Relaxed surfaces of GeSn3Se4 (Pmc21)

Miller indices refer to the conventional cell with roughly a = 8.1 Å, b = 4.5 Å, c = 11.4 Å. A slab's termination, or an adsorbate's site, needn't be the most stable one. Unless it was free, the lattice is the bulk crystal's, which may come from another functional.

A (001) slab (2 Ge, 8 Se and 6 Sn atoms), relaxed in r2SCAN+rVV10 with the first 8 atoms held:
16
Lattice="4.5886 0 0 0 8.0846 0 0 0 23.0491" pbc="T T F"
Se 1.164 1.946 9.877
Se 1.164 6.139 9.877
Ge 4.066 0 10.061
Sn 3.965 4.042 10.214
Sn 2.897 1.992 12.835
Sn 2.897 6.092 12.835
Se 1.087 4.042 13.206
Se 1.027 0 13.256
Sn 1.665 2.01 7.213
Sn 1.665 6.074 7.213
Se 3.503 4.042 7.505
Se 3.54 0 7.565
Se 3.412 1.954 15.537
Se 3.412 6.13 15.537
Ge 0.51 0 15.727
Sn 0.634 4.042 15.874

A (001) slab (4 Ge, 16 Se and 12 Sn atoms), relaxed in r2SCAN+rVV10 with the first 16 atoms held:
32
Lattice="4.5886 0 0 0 8.0846 0 0 0 34.4399" pbc="T T F"
Sn 2.897 1.992 12.835
Sn 2.897 6.092 12.835
Se 1.087 4.042 13.206
Se 1.027 0 13.256
Se 3.425 1.946 15.572
Se 3.425 6.139 15.572
Ge 0.523 0 15.756
Sn 0.623 4.042 15.909
Sn 1.692 1.992 18.531
Sn 1.692 6.092 18.531
Se 3.501 4.042 18.901
Se 3.561 0 18.951
Se 1.164 1.946 21.268
Se 1.164 6.139 21.268
Ge 4.066 0 21.452
Sn 3.965 4.042 21.604
Sn 1.618 2.013 7.201
Sn 1.618 6.071 7.201
Se 3.498 0 7.537
Se 3.463 4.042 7.486
Se 1.128 1.947 9.867
Se 1.128 6.138 9.867
Ge 4.011 0 10.029
Sn 3.912 4.042 10.197
Sn 2.962 1.997 24.298
Sn 2.962 6.087 24.298
Se 1.063 0 24.592
Se 1.119 4.042 24.589
Se 3.455 1.948 26.985
Se 3.455 6.136 26.985
Ge 0.579 0 27.079
Sn 0.687 4.042 27.261
